Relaxed structures from a DFT study of the reaction SiHCl3(g) → SiHCl2* + Cl* (dissociative adsorption) at the two atoms of one dimer (bare Si and bare Si) on otherwise H-covered Si(001)-2×1

They can include metastable forms and reference structures, such as a clean host or a free molecule. Learned potentials proposed many of the starting structures, and made any amorphous part.

A slab (Cl3H47Si113), relaxed in r2SCAN+rVV10 with the first 64 atoms held:
163
Lattice="15.3748 0 0 0 15.3748 0 0 0 27.5" pbc="T T F"
H 1.922 0.789 6
H 5.766 0.789 6
H 9.609 0.789 6
H 13.453 0.789 6
H 1.922 3.055 6
H 5.766 3.055 6
H 9.609 3.055 6
H 13.453 3.055 6
H 1.922 4.633 6
H 5.766 4.633 6
H 9.609 4.633 6
H 13.453 4.633 6
H 1.922 6.899 6
H 5.766 6.899 6
H 9.609 6.899 6
H 13.453 6.899 6
H 1.922 8.476 6
H 5.766 8.476 6
H 9.609 8.476 6
H 13.453 8.476 6
H 1.922 10.742 6
H 5.766 10.742 6
H 9.609 10.742 6
H 13.453 10.742 6
H 1.922 12.32 6
H 5.766 12.32 6
H 9.609 12.32 6
H 13.453 12.32 6
H 1.922 14.586 6
H 5.766 14.586 6
H 9.609 14.586 6
H 13.453 14.586 6
Si 1.922 1.922 6.968
Si 5.766 1.922 6.968
Si 9.609 1.922 6.968
Si 13.453 1.922 6.968
Si 1.922 5.766 6.968
Si 5.766 5.766 6.968
Si 9.609 5.766 6.968
Si 13.453 5.766 6.968
Si 1.922 9.609 6.968
Si 5.766 9.609 6.968
Si 9.609 9.609 6.968
Si 13.453 9.609 6.968
Si 1.922 13.453 6.968
Si 5.766 13.453 6.968
Si 9.609 13.453 6.968
Si 13.453 13.453 6.968
Si 0 1.922 8.327
Si 3.844 1.922 8.327
Si 7.687 1.922 8.327
Si 11.531 1.922 8.327
Si 0 5.766 8.327
Si 3.844 5.766 8.327
Si 7.687 5.766 8.327
Si 11.531 5.766 8.327
Si 0 9.609 8.327
Si 3.844 9.609 8.327
Si 7.687 9.609 8.327
Si 11.531 9.609 8.327
Si 0 13.453 8.327
Si 3.844 13.453 8.327
Si 7.687 13.453 8.327
Si 11.531 13.453 8.327
Si 3.874 0 9.683
Si 7.651 -0.001 9.683
Si 11.562 0 9.684
Si 15.34 0 9.685
Si 3.882 3.845 9.687
Si 7.656 3.844 9.683
Si 11.572 3.842 9.678
Si 15.346 3.844 9.684
Si 3.877 7.687 9.686
Si 7.649 7.686 9.686
Si 11.555 7.687 9.689
Si 15.341 7.687 9.686
Si 3.879 11.529 9.687
Si 7.651 11.533 9.679
Si 11.571 11.533 9.678
Si 15.345 11.531 9.684
Si 9.619 3.837 10.944
Si 9.612 11.548 10.935
Si 1.92 -0.001 10.96
Si 9.606 0 10.956
Si 1.925 3.843 10.959
Si 1.921 7.687 10.961
Si 9.6 7.688 10.968
Si 1.923 11.529 10.96
Si 5.762 0 11.124
Si 5.772 3.849 11.134
Si 13.456 3.841 11.126
Si 5.763 7.687 11.134
Si 13.447 7.687 11.125
Si 5.769 11.526 11.132
Si 13.455 11.532 11.125
Si 13.451 15.373 11.127
Si 1.921 1.922 12.276
Si 9.602 1.922 12.266
Si 1.926 5.764 12.276
Si 9.58 5.753 12.277
Si 1.92 9.608 12.279
Si 9.57 9.633 12.257
Si 1.92 13.452 12.275
Si 9.604 13.454 12.269
Si 5.763 1.921 12.525
Si 13.452 1.921 12.529
Si 5.781 5.769 12.544
Si 13.46 5.766 12.528
Si 5.777 9.606 12.541
Si 13.458 9.607 12.526
Si 5.762 13.453 12.525
Si 13.45 13.451 12.532
Si 11.415 9.657 13.742
Si 0.108 1.921 13.77
Si 3.733 1.921 13.769
Si 7.793 1.924 13.763
Si 11.414 1.915 13.756
Si 11.431 5.718 13.775
Si 0.114 5.764 13.773
Si 3.741 5.764 13.768
Si 7.807 5.813 13.81
Si 0.108 9.608 13.779
Si 3.738 9.61 13.767
Si 7.804 9.563 13.797
Si 11.413 13.449 13.767
Si 0.107 13.451 13.77
Si 3.732 13.451 13.768
Si 7.791 13.451 13.763
Si 10.45 7.692 14.535
Si 3.125 -0.001 14.988
Si 8.398 0 14.98
Si 0.719 3.841 14.992
Si 3.128 3.844 14.99
Si 10.778 3.813 14.995
Si 8.373 3.85 14.991
Si 0.737 7.685 14.986
Si 3.14 7.686 14.985
Si 0.717 11.532 14.994
Si 3.126 11.529 14.99
Si 8.368 11.522 14.984
Si 10.773 11.542 14.995
Si 0.717 15.373 14.989
Si 10.805 15.373 14.983
Si 8.247 7.693 15.205
H 0.18 -0.001 16.383
H 3.659 -0.001 16.382
H 7.863 0 16.374
H 11.344 0.004 16.376
H 0.18 3.845 16.386
H 3.661 3.843 16.384
H 7.859 3.824 16.392
H 11.346 3.803 16.373
H 0.232 7.675 16.39
H 3.665 7.687 16.383
H 0.18 11.533 16.388
H 3.661 11.531 16.383
H 7.849 11.543 16.384
H 11.332 11.517 16.379
H 13.303 5.929 16.456
Cl 12.773 8.682 17.122
Si 12.944 6.717 17.643
Cl 11.155 6.097 18.368
Cl 14.376 6.507 19.062

A slab (Cl3H47Si113), relaxed in r2SCAN+rVV10 with the first 64 atoms held:
163
Lattice="15.3748 0 0 0 15.3748 0 0 0 27.5" pbc="T T F"
H 1.922 0.789 6
H 5.766 0.789 6
H 9.609 0.789 6
H 13.453 0.789 6
H 1.922 3.055 6
H 5.766 3.055 6
H 9.609 3.055 6
H 13.453 3.055 6
H 1.922 4.633 6
H 5.766 4.633 6
H 9.609 4.633 6
H 13.453 4.633 6
H 1.922 6.899 6
H 5.766 6.899 6
H 9.609 6.899 6
H 13.453 6.899 6
H 1.922 8.476 6
H 5.766 8.476 6
H 9.609 8.476 6
H 13.453 8.476 6
H 1.922 10.742 6
H 5.766 10.742 6
H 9.609 10.742 6
H 13.453 10.742 6
H 1.922 12.32 6
H 5.766 12.32 6
H 9.609 12.32 6
H 13.453 12.32 6
H 1.922 14.586 6
H 5.766 14.586 6
H 9.609 14.586 6
H 13.453 14.586 6
Si 1.922 1.922 6.968
Si 5.766 1.922 6.968
Si 9.609 1.922 6.968
Si 13.453 1.922 6.968
Si 1.922 5.766 6.968
Si 5.766 5.766 6.968
Si 9.609 5.766 6.968
Si 13.453 5.766 6.968
Si 1.922 9.609 6.968
Si 5.766 9.609 6.968
Si 9.609 9.609 6.968
Si 13.453 9.609 6.968
Si 1.922 13.453 6.968
Si 5.766 13.453 6.968
Si 9.609 13.453 6.968
Si 13.453 13.453 6.968
Si 0 1.922 8.327
Si 3.844 1.922 8.327
Si 7.687 1.922 8.327
Si 11.531 1.922 8.327
Si 0 5.766 8.327
Si 3.844 5.766 8.327
Si 7.687 5.766 8.327
Si 11.531 5.766 8.327
Si 0 9.609 8.327
Si 3.844 9.609 8.327
Si 7.687 9.609 8.327
Si 11.531 9.609 8.327
Si 0 13.453 8.327
Si 3.844 13.453 8.327
Si 7.687 13.453 8.327
Si 11.531 13.453 8.327
Si 3.874 0 9.682
Si 7.653 0 9.683
Si 11.564 0.001 9.683
Si 15.34 0 9.685
Si 3.88 3.845 9.686
Si 7.653 3.843 9.682
Si 11.571 3.841 9.676
Si 15.346 3.843 9.683
Si 3.878 7.688 9.687
Si 7.649 7.688 9.689
Si 11.553 7.688 9.69
Si 15.342 7.688 9.686
Si 3.881 11.529 9.687
Si 7.653 11.531 9.683
Si 11.571 11.533 9.677
Si 15.347 11.531 9.684
Si 9.617 3.831 10.939
Si 9.616 11.541 10.941
Si 1.921 0 10.958
Si 9.609 0.003 10.955
Si 1.924 3.843 10.958
Si 1.922 7.688 10.961
Si 9.599 7.69 10.975
Si 1.925 11.529 10.961
Si 5.761 0.001 11.121
Si 13.45 0.001 11.127
Si 5.768 3.848 11.133
Si 13.456 3.838 11.121
Si 5.762 7.689 11.138
Si 13.446 7.688 11.124
Si 5.769 11.523 11.136
Si 13.455 11.536 11.122
Si 1.92 1.922 12.274
Si 9.605 1.923 12.27
Si 9.581 5.746 12.267
Si 1.922 5.765 12.274
Si 1.925 9.609 12.28
Si 9.575 9.63 12.279
Si 1.921 13.453 12.274
Si 9.611 13.455 12.262
Si 5.761 1.92 12.524
Si 13.45 1.922 12.532
Si 5.771 5.769 12.542
Si 13.461 5.762 12.519
Si 13.46 9.612 12.522
Si 5.759 13.454 12.52
Si 13.452 13.453 12.53
Si 5.773 9.605 12.554
Si 7.794 13.458 13.745
Si 0.108 1.921 13.769
Si 3.732 1.922 13.768
Si 7.791 1.921 13.763
Si 11.414 1.92 13.767
Si 11.432 5.708 13.759
Si 0.109 5.762 13.768
Si 3.732 5.767 13.77
Si 7.801 5.795 13.791
Si 0.109 9.611 13.769
Si 3.733 9.606 13.783
Si 7.8 9.573 13.814
Si 11.431 9.663 13.766
Si 0.108 13.454 13.768
Si 3.732 13.452 13.768
Si 11.416 13.455 13.765
Si 10.478 7.683 14.528
Si 0.717 0 14.988
Si 3.125 0 14.988
Si 10.804 -0.001 14.985
Si 0.717 3.841 14.989
Si 3.126 3.844 14.989
Si 8.369 3.846 14.989
Si 10.774 3.822 15.003
Si 0.707 7.686 14.987
Si 3.114 7.682 14.995
Si 0.714 11.533 14.989
Si 3.121 11.534 14.994
Si 8.372 11.545 14.98
Si 10.777 11.555 15.003
Si 8.397 15.371 14.979
Si 8.276 7.673 15.157
H 0.18 -0.001 16.381
H 3.66 -0.001 16.381
H 0.179 3.843 16.382
H 3.659 3.843 16.383
H 7.847 3.829 16.387
H 11.33 3.844 16.388
H 0.165 7.685 16.378
H 3.627 7.667 16.394
H 0.174 11.532 16.381
H 3.644 11.548 16.391
H 11.322 11.537 16.392
H 7.854 11.634 16.376
H 7.858 15.36 16.371
H 11.34 15.373 16.379
Cl 5.859 9.497 17.493
H 8.759 9.566 17.597
Si 7.625 9.365 18.502
Cl 7.769 7.543 19.384
Cl 7.655 10.817 19.926

A slab (Cl3H47Si113), relaxed in r2SCAN+rVV10 with the first 64 atoms held:
163
Lattice="15.3748 0 0 0 15.3748 0 0 0 27.5" pbc="T T F"
H 1.922 0.789 6
H 5.766 0.789 6
H 9.609 0.789 6
H 13.453 0.789 6
H 1.922 3.055 6
H 5.766 3.055 6
H 9.609 3.055 6
H 13.453 3.055 6
H 1.922 4.633 6
H 5.766 4.633 6
H 9.609 4.633 6
H 13.453 4.633 6
H 1.922 6.899 6
H 5.766 6.899 6
H 9.609 6.899 6
H 13.453 6.899 6
H 1.922 8.476 6
H 5.766 8.476 6
H 9.609 8.476 6
H 13.453 8.476 6
H 1.922 10.742 6
H 5.766 10.742 6
H 9.609 10.742 6
H 13.453 10.742 6
H 1.922 12.32 6
H 5.766 12.32 6
H 9.609 12.32 6
H 13.453 12.32 6
H 1.922 14.586 6
H 5.766 14.586 6
H 9.609 14.586 6
H 13.453 14.586 6
Si 1.922 1.922 6.968
Si 5.766 1.922 6.968
Si 9.609 1.922 6.968
Si 13.453 1.922 6.968
Si 1.922 5.766 6.968
Si 5.766 5.766 6.968
Si 9.609 5.766 6.968
Si 13.453 5.766 6.968
Si 1.922 9.609 6.968
Si 5.766 9.609 6.968
Si 9.609 9.609 6.968
Si 13.453 9.609 6.968
Si 1.922 13.453 6.968
Si 5.766 13.453 6.968
Si 9.609 13.453 6.968
Si 13.453 13.453 6.968
Si 0 1.922 8.327
Si 3.844 1.922 8.327
Si 7.687 1.922 8.327
Si 11.531 1.922 8.327
Si 0 5.766 8.327
Si 3.844 5.766 8.327
Si 7.687 5.766 8.327
Si 11.531 5.766 8.327
Si 0 9.609 8.327
Si 3.844 9.609 8.327
Si 7.687 9.609 8.327
Si 11.531 9.609 8.327
Si 0 13.453 8.327
Si 3.844 13.453 8.327
Si 7.687 13.453 8.327
Si 11.531 13.453 8.327
Si 3.875 0 9.683
Si 7.653 0 9.684
Si 11.562 0 9.685
Si 15.34 0 9.686
Si 3.881 3.845 9.687
Si 7.652 3.843 9.682
Si 11.57 3.841 9.678
Si 15.346 3.843 9.684
Si 3.877 7.688 9.686
Si 7.648 7.688 9.685
Si 11.555 7.688 9.686
Si 15.342 7.688 9.684
Si 3.882 11.529 9.688
Si 7.653 11.531 9.683
Si 11.57 11.533 9.679
Si 15.346 11.531 9.684
Si 9.614 3.83 10.94
Si 9.615 11.542 10.943
Si 1.921 0 10.959
Si 9.608 0 10.96
Si 1.924 3.845 10.96
Si 1.922 7.688 10.96
Si 9.6 7.688 10.964
Si 1.925 11.53 10.959
Si 5.763 0 11.124
Si 13.449 0 11.129
Si 13.455 3.84 11.123
Si 5.769 3.85 11.134
Si 5.762 7.688 11.134
Si 13.448 7.688 11.121
Si 5.771 11.524 11.136
Si 13.455 11.535 11.123
Si 1.921 1.922 12.274
Si 9.605 1.923 12.273
Si 9.574 5.748 12.259
Si 1.922 5.766 12.277
Si 1.923 9.609 12.277
Si 9.574 9.625 12.268
Si 1.921 13.453 12.275
Si 9.605 13.452 12.272
Si 5.763 1.921 12.525
Si 13.45 1.923 12.532
Si 5.777 5.772 12.543
Si 13.46 5.766 12.519
Si 5.779 9.603 12.547
Si 13.459 9.609 12.521
Si 5.764 13.453 12.526
Si 13.45 13.452 12.532
Si 11.421 5.721 13.743
Si 0.108 1.922 13.769
Si 3.733 1.922 13.768
Si 7.791 1.924 13.765
Si 11.415 1.925 13.771
Si 0.109 5.765 13.772
Si 3.736 5.769 13.77
Si 7.807 5.82 13.796
Si 0.109 9.61 13.771
Si 3.736 9.607 13.771
Si 7.808 9.554 13.806
Si 11.424 9.656 13.754
Si 7.793 13.448 13.765
Si 0.108 13.453 13.768
Si 3.734 13.452 13.768
Si 11.415 13.451 13.768
Si 10.468 7.687 14.555
Si 0.717 0 14.988
Si 3.125 0 14.987
Si 8.398 -0.001 14.982
Si 10.805 0 14.987
Si 0.717 3.842 14.989
Si 3.126 3.845 14.988
Si 10.774 3.837 14.996
Si 8.369 3.859 14.981
Si 0.714 7.688 14.991
Si 3.122 7.687 14.992
Si 0.718 11.533 14.99
Si 3.126 11.53 14.988
Si 8.372 11.519 14.988
Si 10.779 11.544 15.001
Si 8.243 7.682 15.219
H 0.181 0 16.381
H 3.66 0.001 16.381
H 7.863 -0.001 16.376
H 11.341 -0.001 16.381
H 0.181 3.843 16.383
H 3.659 3.843 16.382
H 7.853 3.841 16.383
H 11.328 3.869 16.383
H 0.174 7.688 16.383
H 3.652 7.687 16.388
H 0.18 11.531 16.383
H 3.659 11.533 16.383
H 7.85 11.547 16.387
H 11.345 11.527 16.382
Cl 12.077 7.612 17.173
H 9.539 6.646 18.144
Si 10.516 7.673 18.511
Cl 9.693 9.521 18.468
Cl 11.269 7.295 20.356
